Relaxed structures: Fm-3m Pt(111) on P6/mmm NdGa2(0001)

7 cells of Pt(111) on 3 of NdGa2(0001), with [12-3] along [1-100]; the film is strained by −0.4% and −0.4% in the plane and +0.8% along its normal. The learned potential PET-MAD placed the film on the substrate, for up to three pairs of terminations. DFT then relaxed up to 6 Å on each side of the interface, with the rest of the substrate held and the rest of the film rigid, and the same atoms of each slab alone.

The interface (Ga18Nd9Pt42), relaxed in r2SCAN+rVV10:
69
Lattice="0 7.33 0 -6.348 -3.665 0 0 0 38.4" pbc="T T F"
Ga -6.346 -1.232 6.79
Ga -6.345 1.212 6.79
Ga -2.113 1.212 6.79
Ga -4.23 2.433 6.79
Ga -4.229 4.877 6.79
Ga -2.114 6.098 6.79
Nd -4.225 -0.002 8.738
Nd -6.341 3.663 8.738
Nd -2.109 3.663 8.738
Ga -4.232 -2.443 10.965
Ga -2.116 -1.222 10.965
Ga -2.116 1.222 10.965
Ga -4.232 2.443 10.965
Ga 0 2.443 10.965
Ga 0 4.887 10.965
Nd -4.225 -0.004 13.094
Nd -6.343 3.665 13.094
Nd -2.112 3.664 13.095
Ga -6.344 -1.229 15.22
Ga -6.341 1.22 15.233
Ga -4.216 2.438 15.225
Ga -4.22 4.885 15.234
Ga -2.112 -1.215 15.257
Ga -2.101 1.215 15.288
Nd -4.311 -0.017 17.512
Nd -6.235 3.645 17.508
Nd -2.106 3.69 17.501
Pt -6.191 0.946 19.719
Pt -4.334 3.011 19.739
Pt -5.286 -1.708 19.785
Pt -2.576 5.167 19.885
Pt -1.626 2.475 19.973
Pt -0.75 -0.127 20.098
Pt -3.429 0.423 20.074
Pt -4.979 -0.134 22.242
Pt -5.83 2.466 22.246
Pt -1.316 4.086 22.226
Pt -4.057 4.581 22.195
Pt -0.404 1.446 22.306
Pt -3.129 2.001 22.297
Pt -2.252 -0.659 22.352
Pt -4.64 1.441 24.547
Pt -0.111 3.023 24.54
Pt -2.827 3.554 24.547
Pt -5.539 4.055 24.549
Pt -3.754 -1.181 24.562
Pt -1.92 0.925 24.591
Pt -1.005 5.628 24.557
Pt -5.241 -1.702 26.817
Pt -0.707 -0.131 26.817
Pt -3.427 0.393 26.817
Pt -6.148 0.916 26.817
Pt -1.614 2.487 26.817
Pt -4.334 3.01 26.817
Pt -2.521 5.105 26.817
Pt -2.217 -0.654 29.083
Pt -4.937 -0.13 29.083
Pt -0.403 1.441 29.083
Pt -3.123 1.964 29.083
Pt -5.844 2.488 29.083
Pt -1.31 4.059 29.083
Pt -4.03 4.582 29.083
Pt -3.726 -1.173 31.388
Pt -1.913 0.921 31.388
Pt -4.633 1.445 31.388
Pt -0.099 3.016 31.388
Pt -2.82 3.539 31.388
Pt -5.54 4.063 31.388
Pt -1.006 5.633 31.388

The strained slab of Fm-3m Pt(111) alone (Pt42), relaxed in r2SCAN+rVV10:
42
Lattice="0 7.33 0 -6.348 -3.665 0 0 0 25.6" pbc="T T F"
Pt -5.21 -1.692 7.098
Pt -0.676 -0.121 7.098
Pt -3.396 0.402 7.098
Pt -6.117 0.926 7.098
Pt -1.583 2.496 7.098
Pt -4.303 3.02 7.098
Pt -2.49 5.114 7.098
Pt -2.188 -0.648 9.403
Pt -4.908 -0.124 9.403
Pt -0.374 1.447 9.403
Pt -3.095 1.97 9.403
Pt -5.815 2.494 9.403
Pt -1.281 4.065 9.403
Pt -4.002 4.588 9.403
Pt -3.701 -1.171 11.668
Pt -1.887 0.924 11.668
Pt -4.608 1.447 11.668
Pt -0.073 3.018 11.668
Pt -2.794 3.542 11.668
Pt -5.514 4.065 11.668
Pt -0.98 5.636 11.668
Pt -5.21 -1.692 13.931
Pt -0.676 -0.122 13.931
Pt -3.396 0.402 13.931
Pt -6.117 0.925 13.931
Pt -1.583 2.496 13.931
Pt -4.303 3.02 13.931
Pt -2.49 5.114 13.931
Pt -2.186 -0.644 16.197
Pt -4.906 -0.121 16.197
Pt -0.372 1.45 16.197
Pt -3.092 1.973 16.197
Pt -5.813 2.497 16.197
Pt -1.279 4.068 16.197
Pt -3.999 4.591 16.197
Pt -3.695 -1.164 18.502
Pt -1.882 0.93 18.502
Pt -4.602 1.454 18.502
Pt -0.068 3.025 18.502
Pt -2.788 3.548 18.502
Pt -5.509 4.072 18.502
Pt -0.975 5.642 18.502

The interface (Ga18Nd9Pt42), relaxed in r2SCAN+rVV10:
69
Lattice="0 7.33 0 -6.348 -3.665 0 0 0 38.4" pbc="T T F"
Nd -6.346 -3.664 6.936
Nd -4.23 0.001 6.936
Nd -2.114 3.666 6.936
Ga -6.344 -1.225 8.915
Ga -6.345 1.219 8.89
Ga -2.112 1.219 8.89
Ga -4.228 2.44 8.915
Ga -4.229 4.884 8.89
Ga -2.112 6.105 8.915
Nd -4.223 0 11.238
Nd -6.34 3.665 11.238
Nd -2.107 3.665 11.238
Ga -4.232 -2.443 13.456
Ga -2.116 -1.222 13.456
Ga -2.116 1.222 13.456
Ga -4.232 2.443 13.456
Ga 0 2.443 13.456
Ga 0 4.887 13.456
Nd -4.231 0.035 15.634
Nd -0.036 -0.018 15.641
Nd -2.083 3.641 15.635
Ga -4.234 -2.442 17.385
Ga -6.266 -1.215 17.749
Ga -4.29 2.516 17.747
Ga -2.143 6.012 17.726
Ga -6.343 1.215 17.754
Ga -2.125 1.207 17.96
Pt -5.145 0.109 19.832
Pt -6.03 2.774 19.839
Pt -1.545 4.336 19.817
Pt -4.234 4.852 19.884
Pt -2.434 -0.379 19.992
Pt -0.61 1.693 19.998
Pt -3.326 2.238 20.003
Pt -0.321 3.287 22.245
Pt -1.205 5.899 22.245
Pt -5.741 -3.027 22.256
Pt -3.963 -0.908 22.253
Pt -2.125 1.183 22.311
Pt -4.847 1.695 22.251
Pt -3.015 3.826 22.255
Pt -5.45 -1.429 24.54
Pt -4.537 3.287 24.542
Pt -0.009 4.858 24.534
Pt -2.73 5.383 24.541
Pt -0.906 0.141 24.555
Pt -3.642 0.663 24.555
Pt -1.821 2.771 24.553
Pt -2.424 -0.372 26.81
Pt -5.144 0.152 26.81
Pt -0.61 1.722 26.81
Pt -3.33 2.246 26.81
Pt -6.051 2.77 26.81
Pt -1.517 4.34 26.81
Pt -4.237 4.864 26.81
Pt -5.747 -2.989 29.075
Pt -3.933 -0.895 29.075
Pt -2.12 1.2 29.075
Pt -4.84 1.723 29.075
Pt -0.306 3.294 29.075
Pt -3.026 3.818 29.075
Pt -1.213 5.912 29.075
Pt -5.443 -1.414 31.38
Pt -0.909 0.157 31.38
Pt -3.629 0.68 31.38
Pt -1.816 2.775 31.38
Pt -4.536 3.298 31.38
Pt -0.002 4.869 31.38
Pt -2.723 5.392 31.38
